Relaxed structures from a DFT study of these cases:
- MoCl5 adsorbed on a full inhibitor layer of benzaldehyde (bound by benzaldehyde → C7H5O* + ½ H2; 2.0 per nm²) on bare W(110)
- the reaction [C7H5O]* + MoCl5 → Cl* + [C7H5O]MoCl4* at a full inhibitor layer of benzaldehyde (bound by benzaldehyde → C7H5O* + ½ H2; 2.0 per nm²) on bare W(110)
- the reaction MoCl5 → MoCl4* + Cl* at a full inhibitor layer of benzaldehyde (bound by benzaldehyde → C7H5O* + ½ H2; 2.0 per nm²) on bare W(110)
- MoCl5 adsorbed on a full inhibitor layer of benzaldehyde (bound by benzaldehyde → C7H5O* + ½ H2; 2.0 per nm²), less one molecule per cell, on bare W(110)
- the reaction MoCl5 → MoCl4* + Cl* at a full inhibitor layer of benzaldehyde (bound by benzaldehyde → C7H5O* + ½ H2; 2.0 per nm²), less one molecule per cell, on bare W(110)

They can include metastable forms and reference structures, such as a clean host or a free molecule. Learned potentials proposed many of the starting structures, and made any amorphous part.

A slab (C14Cl5H10MoO2W84, net moment 0.5 μB), relaxed in r2SCAN+rVV10 with the first 42 atoms held:
116
Lattice="12.9382 0 0 -5.9863 11.47 0 0 0 25" pbc="T T F"
W 3.862 0.273 6
W 11.586 0.819 6
W 6.373 1.365 6
W 1.159 1.912 6
W 8.883 2.458 6
W 3.669 3.004 6
W -1.545 3.55 6
W 6.179 4.096 6
W 0.965 4.643 6
W 8.69 5.189 6
W 3.476 5.735 6
W -1.738 6.281 6
W 5.986 6.827 6
W 0.772 7.374 6
W 8.497 7.92 6
W 3.283 8.466 6
W -1.931 9.012 6
W 5.793 9.558 6
W 0.579 10.104 6
W -4.635 10.651 6
W 3.09 11.197 6
W 0 0 8.235
W 7.724 0.546 8.235
W 2.51 1.092 8.235
W 10.235 1.639 8.235
W 5.021 2.185 8.235
W -0.193 2.731 8.235
W 7.531 3.277 8.235
W 2.317 3.823 8.235
W 10.042 4.37 8.235
W 4.828 4.916 8.235
W -0.386 5.462 8.235
W 7.338 6.008 8.235
W 2.124 6.554 8.235
W -3.09 7.101 8.235
W 4.635 7.647 8.235
W -0.579 8.193 8.235
W 7.145 8.739 8.235
W 1.931 9.285 8.235
W -3.283 9.832 8.235
W 4.441 10.378 8.235
W -0.772 10.924 8.235
W 11.579 0.808 10.446
W 8.508 7.926 10.45
W 5.803 9.555 10.429
W -4.648 10.674 10.439
W 3.866 0.278 10.478
W 6.382 1.383 10.474
W 1.157 1.922 10.465
W 8.881 2.448 10.475
W 3.678 3 10.496
W -1.537 3.552 10.466
W 6.183 4.081 10.47
W 0.972 4.672 10.471
W 8.686 5.178 10.479
W 3.47 5.726 10.488
W -1.735 6.3 10.48
W 5.989 6.823 10.461
W 0.785 7.374 10.452
W 3.282 8.459 10.492
W -1.92 8.995 10.464
W 0.583 10.104 10.493
W 3.098 11.203 10.503
W -0.184 2.684 12.577
W 4.837 4.91 12.625
W -0.375 5.492 12.601
W 7.369 6.068 12.603
W 4.676 7.696 12.644
W 7.138 8.709 12.588
W -3.308 9.839 12.607
W -0.808 11.019 12.578
W 7.729 0.552 12.741
W 10.344 1.687 12.679
W 4.996 2.212 12.732
W 2.316 3.865 12.725
W 10.035 4.381 12.686
W -3.146 7.076 12.696
W 1.846 9.258 12.679
W 4.432 10.347 12.706
W -5.975 11.466 12.67
W 2.502 1.106 12.779
W 7.568 3.26 12.754
W 2.132 6.645 12.759
W -0.594 8.214 12.765
C -2.571 8.386 14.299
C 3.128 11.063 14.271
O 1.87 10.49 14.385
Cl 0.47 4.044 14.536
C -4.779 9.596 14.512
O -1.229 8.411 14.627
C 9.076 0.987 14.721
H 7.673 8.615 14.727
C -3.335 9.576 14.744
C -2.706 10.884 14.717
C 7.813 1.717 14.841
C 10.295 3.125 14.834
C 9.051 3.856 14.808
Cl 5.489 6.122 14.792
C -5.596 10.78 14.827
C 1.073 0.554 14.941
C 2.512 0.647 14.938
C 10.322 1.691 14.882
Mo 3.375 4.791 14.861
C 7.804 3.153 14.974
H -1.644 10.929 14.992
Cl 4.833 2.731 15.142
H 6.953 1.188 15.235
H -1.781 3.644 15.226
H 9.069 4.876 15.176
Cl 2.138 6.818 15.223
H 11.152 1.174 15.341
H 0.548 1.394 15.379
H 6.425 10.624 15.384
H 2.946 1.427 15.55
H 7.031 3.622 15.562
Cl 2.66 3.98 16.984

A slab (C14Cl5H10MoO2W84, net moment 0.8 μB), relaxed in r2SCAN+rVV10 with the first 42 atoms held:
116
Lattice="12.9382 0 0 -5.9863 11.47 0 0 0 25" pbc="T T F"
W 3.862 0.273 6
W 11.586 0.819 6
W 6.373 1.365 6
W 1.159 1.912 6
W 8.883 2.458 6
W 3.669 3.004 6
W -1.545 3.55 6
W 6.179 4.096 6
W 0.965 4.643 6
W 8.69 5.189 6
W 3.476 5.735 6
W -1.738 6.281 6
W 5.986 6.827 6
W 0.772 7.374 6
W 8.497 7.92 6
W 3.283 8.466 6
W -1.931 9.012 6
W 5.793 9.558 6
W 0.579 10.104 6
W -4.635 10.651 6
W 3.09 11.197 6
W 0 0 8.235
W 7.724 0.546 8.235
W 2.51 1.092 8.235
W 10.235 1.639 8.235
W 5.021 2.185 8.235
W -0.193 2.731 8.235
W 7.531 3.277 8.235
W 2.317 3.823 8.235
W 10.042 4.37 8.235
W 4.828 4.916 8.235
W -0.386 5.462 8.235
W 7.338 6.008 8.235
W 2.124 6.554 8.235
W -3.09 7.101 8.235
W 4.635 7.647 8.235
W -0.579 8.193 8.235
W 7.145 8.739 8.235
W 1.931 9.285 8.235
W -3.283 9.832 8.235
W 4.441 10.378 8.235
W -0.772 10.924 8.235
W 11.591 0.801 10.444
W 6.367 1.386 10.448
W 6.177 4.088 10.435
W 0.784 7.396 10.444
W 5.809 9.532 10.448
W -4.646 10.671 10.44
W 3.861 0.28 10.477
W 1.149 1.931 10.481
W 8.878 2.458 10.491
W 3.66 3.015 10.495
W -1.546 3.541 10.491
W 0.974 4.675 10.481
W 8.687 5.181 10.461
W 3.478 5.744 10.482
W -1.732 6.283 10.49
W 5.979 6.808 10.461
W 8.515 7.919 10.458
W 3.279 8.467 10.51
W -1.915 8.998 10.455
W 0.586 10.122 10.506
W 3.092 11.194 10.507
W 10.301 1.569 12.623
W -0.203 2.743 12.593
W -0.406 5.499 12.579
W 7.385 6.036 12.588
W 7.166 8.664 12.584
W -3.27 9.84 12.594
W -0.812 11.042 12.619
W 7.617 0.651 12.737
W 5.003 2.208 12.653
W 7.611 3.261 12.655
W 2.273 3.901 12.746
W 4.881 4.916 12.656
W 2.086 6.639 12.714
W -3.124 7.049 12.701
W -0.586 8.258 12.715
W 1.904 9.33 12.721
W 4.54 10.336 12.67
W -5.92 11.442 12.684
W 2.521 1.151 12.76
W 10.045 4.4 12.825
W 4.66 7.605 12.772
C 3.548 11.43 14.219
C -2.538 8.355 14.286
O 2.242 10.854 14.254
C -4.712 9.638 14.506
O -1.201 8.353 14.609
C -2.581 10.844 14.647
C 9.564 1.317 14.742
C 8.308 2.132 14.711
H 7.705 8.679 14.729
C -3.268 9.564 14.729
Cl 5.167 3.549 14.841
C 8.501 3.608 14.765
C -5.478 10.857 14.828
C 1.261 0.604 14.933
C 2.701 0.638 14.91
C 10.841 1.951 14.881
Mo 3.555 5.62 14.883
H -1.507 10.838 14.908
C 10.94 3.379 15.08
C 9.804 4.19 15.089
Cl 1.726 7.176 15.11
H 11.67 1.333 15.189
Cl 1.949 3.814 15.179
H 7.681 4.166 15.211
Cl 4.918 7.663 15.191
H 7.494 1.77 15.342
H 0.781 1.467 15.379
H -1.061 3.787 15.444
H 6.572 10.74 15.441
H 3.195 1.406 15.493
H 9.843 5.166 15.553
Cl 3.845 5.438 17.256

A slab (C14Cl5H10MoO2W84, net moment 0.9 μB), relaxed in r2SCAN+rVV10 with the first 42 atoms held:
116
Lattice="12.9382 0 0 -5.9863 11.47 0 0 0 25" pbc="T T F"
W 3.862 0.273 6
W 11.586 0.819 6
W 6.373 1.365 6
W 1.159 1.912 6
W 8.883 2.458 6
W 3.669 3.004 6
W -1.545 3.55 6
W 6.179 4.096 6
W 0.965 4.643 6
W 8.69 5.189 6
W 3.476 5.735 6
W -1.738 6.281 6
W 5.986 6.827 6
W 0.772 7.374 6
W 8.497 7.92 6
W 3.283 8.466 6
W -1.931 9.012 6
W 5.793 9.558 6
W 0.579 10.104 6
W -4.635 10.651 6
W 3.09 11.197 6
W 0 0 8.235
W 7.724 0.546 8.235
W 2.51 1.092 8.235
W 10.235 1.639 8.235
W 5.021 2.185 8.235
W -0.193 2.731 8.235
W 7.531 3.277 8.235
W 2.317 3.823 8.235
W 10.042 4.37 8.235
W 4.828 4.916 8.235
W -0.386 5.462 8.235
W 7.338 6.008 8.235
W 2.124 6.554 8.235
W -3.09 7.101 8.235
W 4.635 7.647 8.235
W -0.579 8.193 8.235
W 7.145 8.739 8.235
W 1.931 9.285 8.235
W -3.283 9.832 8.235
W 4.441 10.378 8.235
W -0.772 10.924 8.235
W 6.174 4.084 10.43
W 0.798 7.386 10.447
W -4.643 10.666 10.436
W 3.862 0.282 10.477
W 11.582 0.788 10.455
W 6.359 1.4 10.453
W 1.143 1.925 10.473
W 8.879 2.453 10.476
W 3.658 3.007 10.491
W -1.55 3.535 10.476
W 0.975 4.67 10.477
W 8.686 5.177 10.478
W 3.462 5.742 10.48
W -1.72 6.29 10.491
W 5.99 6.811 10.455
W 8.519 7.915 10.46
W 3.298 8.48 10.534
W -1.908 8.993 10.457
W 5.805 9.541 10.458
W 0.588 10.117 10.507
W 3.091 11.207 10.501
W 10.249 1.605 12.609
W -0.2 2.726 12.577
W 4.821 4.954 12.615
W -0.38 5.494 12.578
W 7.364 6.028 12.611
W 7.196 8.649 12.577
W -3.264 9.827 12.598
W -0.823 11.044 12.602
W 7.59 0.678 12.709
W 4.99 2.241 12.734
W 7.572 3.295 12.685
W 2.259 3.852 12.708
W -3.102 7.042 12.7
W 4.663 7.606 12.702
W 1.882 9.34 12.671
W -5.926 11.432 12.683
W 2.513 1.121 12.76
W 10.107 4.41 12.76
W 2.104 6.641 12.77
W -0.555 8.251 12.761
W 4.612 10.36 12.795
C 9.489 0.104 14.168
O 2.267 10.857 14.195
C -2.507 8.342 14.293
C -4.694 9.586 14.524
O -1.173 8.342 14.642
C 9.429 1.426 14.748
C 8.101 2.101 14.738
C -3.249 9.546 14.732
C -2.593 10.84 14.653
H 7.749 8.618 14.753
Cl 4.78 8.894 14.793
C -5.484 10.793 14.818
C 1.218 0.56 14.888
C 2.66 0.62 14.894
C 10.621 2.204 14.863
C 8.057 3.547 14.919
Mo 3.799 5.083 14.907
H -1.52 10.863 14.913
C 10.529 3.645 15.08
C 9.291 4.276 15.112
H 7.287 1.561 15.221
H 11.526 1.7 15.179
Cl 4.965 2.854 15.187
Cl 1.807 3.743 15.164
Cl 2.202 6.887 15.211
H 0.716 1.408 15.339
H 7.182 3.967 15.4
H 6.572 10.68 15.435
H 3.121 1.388 15.499
H -1.538 4.169 15.453
H 9.227 5.296 15.466
Cl 5.548 6.001 16.157
